Relaxed structures: I41/a CaMoO4(001) on Pbca HfO2(010)

1 cell of CaMoO4(001) on 1 of HfO2(010), with [010] along [100]; the film is strained by +0.1% and −3.3% in the plane and +1.2% along its normal. The learned potential PET-MAD placed the film on the substrate, for up to three pairs of terminations. DFT then relaxed up to 6 Å on each side of the interface, with the rest of the substrate held and the rest of the film rigid, and the same atoms of each slab alone.

The interface (7 Ca, 16 Hf, 7 Mo and 60 O atoms), relaxed in r2SCAN+rVV10:
90
Lattice="5.037 0 0 0 5.2138 0 0 0 53.76" pbc="T T F"
O 2.057 3.417 7.268
O 4.573 4.408 7.271
Hf 3.691 2.945 8.276
Hf 1.172 4.876 8.275
O 2.486 1.197 9.084
O 5.004 1.41 9.084
O 0.038 3.901 9.697
O 2.557 3.921 9.697
Hf 3.79 0.232 10.532
Hf 1.271 2.375 10.532
O 0.634 0.657 11.475
O 3.152 1.951 11.476
O 0.655 3.249 12.29
O 3.173 4.573 12.29
Hf 3.807 2.79 13.231
Hf 1.288 5.031 13.231
O 5.025 1.242 14.145
O 2.506 1.365 14.145
O 2.531 3.849 14.614
O 0.012 3.972 14.614
Hf 3.749 0.183 15.528
Hf 1.23 2.424 15.528
O 1.856 0.645 16.462
O 4.375 1.962 16.462
O 1.856 3.252 17.281
O 4.375 4.569 17.281
Hf 3.749 2.79 18.215
Hf 1.23 5.031 18.215
O 2.531 1.242 19.129
O 0.012 1.365 19.129
O 5.025 3.849 19.598
O 2.506 3.972 19.598
Hf 3.807 0.183 20.512
Hf 1.288 2.424 20.512
O 0.664 0.636 21.437
O 3.177 1.959 21.458
O 0.647 3.247 22.264
O 3.174 4.557 22.267
Hf 3.796 2.808 23.218
Hf 1.28 5.003 23.19
O 0.016 1.261 24.066
O 2.521 1.324 24.091
O 2.506 3.827 24.623
O 0.001 4.013 24.602
Hf 3.732 0.258 25.465
Hf 1.2 2.329 25.499
O 4.42 2.012 26.353
O 2.001 0.734 26.537
O 1.733 3.224 27.386
O 4.471 4.951 27.426
Ca 3.296 1.662 28.343
Mo 0.753 4.281 28.416
O 1.963 5.175 29.358
O 4.786 3.263 29.458
O 4.627 0.741 30.159
O 2.125 2.462 30.276
Mo 0.815 1.622 31.139
Ca 3.334 4.242 31.221
O 1.58 0.369 32.139
O 5.035 2.827 32.152
O 4.131 0.363 33.072
O 2.492 2.858 33.077
Mo 3.311 1.608 34.041
Ca 0.792 4.216 34.061
O 2.092 0.786 35.033
O 4.536 2.424 35.028
O 2.094 3.393 35.94
O 4.534 5.03 35.944
Ca 0.793 1.608 36.913
Mo 3.31 4.216 36.934
O 2.492 0.253 37.898
O 4.132 2.97 37.901
O 5.01 0.252 38.797
O 1.613 2.97 38.792
Ca 3.31 1.609 39.781
Mo 0.792 4.215 39.761
O 2.018 5.03 40.748
O 4.611 3.393 40.753
O 4.599 0.799 41.688
O 2.026 2.413 41.688
Mo 0.792 1.609 42.669
Ca 3.31 4.214 42.655
O 1.63 0.352 43.61
O 4.988 2.864 43.611
O 4.185 0.324 44.567
O 2.435 2.89 44.562
Ca 0.79 4.212 45.44
Mo 3.307 1.606 45.475
O 2.151 0.729 46.456
O 4.456 2.487 46.459

The strained slab of I41/a CaMoO4(001) alone (7 Ca, 7 Mo and 28 O atoms), relaxed in r2SCAN+rVV10:
42
Lattice="5.037 0 0 0 5.2138 0 0 0 33.6" pbc="T T F"
O 4.968 0.156 7.272
O 1.634 3.025 7.271
Ca 3.3 1.588 8.296
Mo 0.782 4.196 8.254
O 4.549 3.321 9.176
O 2.053 5.068 9.178
O 4.596 0.754 10.129
O 2.007 2.42 10.13
Mo 0.783 1.587 11.108
Ca 3.301 4.194 11.067
O 1.594 0.328 12.061
O 5.009 2.848 12.058
O 4.121 0.339 12.965
O 2.482 2.835 12.969
Mo 3.301 1.585 13.933
Ca 0.782 4.192 13.953
O 2.082 0.763 14.926
O 4.526 2.4 14.921
O 2.084 3.369 15.833
O 4.524 5.007 15.836
Ca 0.783 1.584 16.806
Mo 3.3 4.192 16.826
O 2.482 0.229 17.791
O 4.122 2.946 17.794
O 5 0.228 18.689
O 1.603 2.946 18.685
Ca 3.3 1.585 19.673
Mo 0.782 4.191 19.653
O 4.601 3.37 20.646
O 2.008 5.007 20.641
O 4.589 0.775 21.581
O 2.016 2.389 21.581
Ca 3.3 4.191 22.548
Mo 0.782 1.586 22.561
O 1.62 0.329 23.502
O 4.978 2.84 23.504
O 4.175 0.3 24.46
O 2.425 2.866 24.455
Ca 0.78 4.189 25.332
Mo 3.297 1.583 25.368
O 2.141 0.705 26.349
O 4.446 2.464 26.352
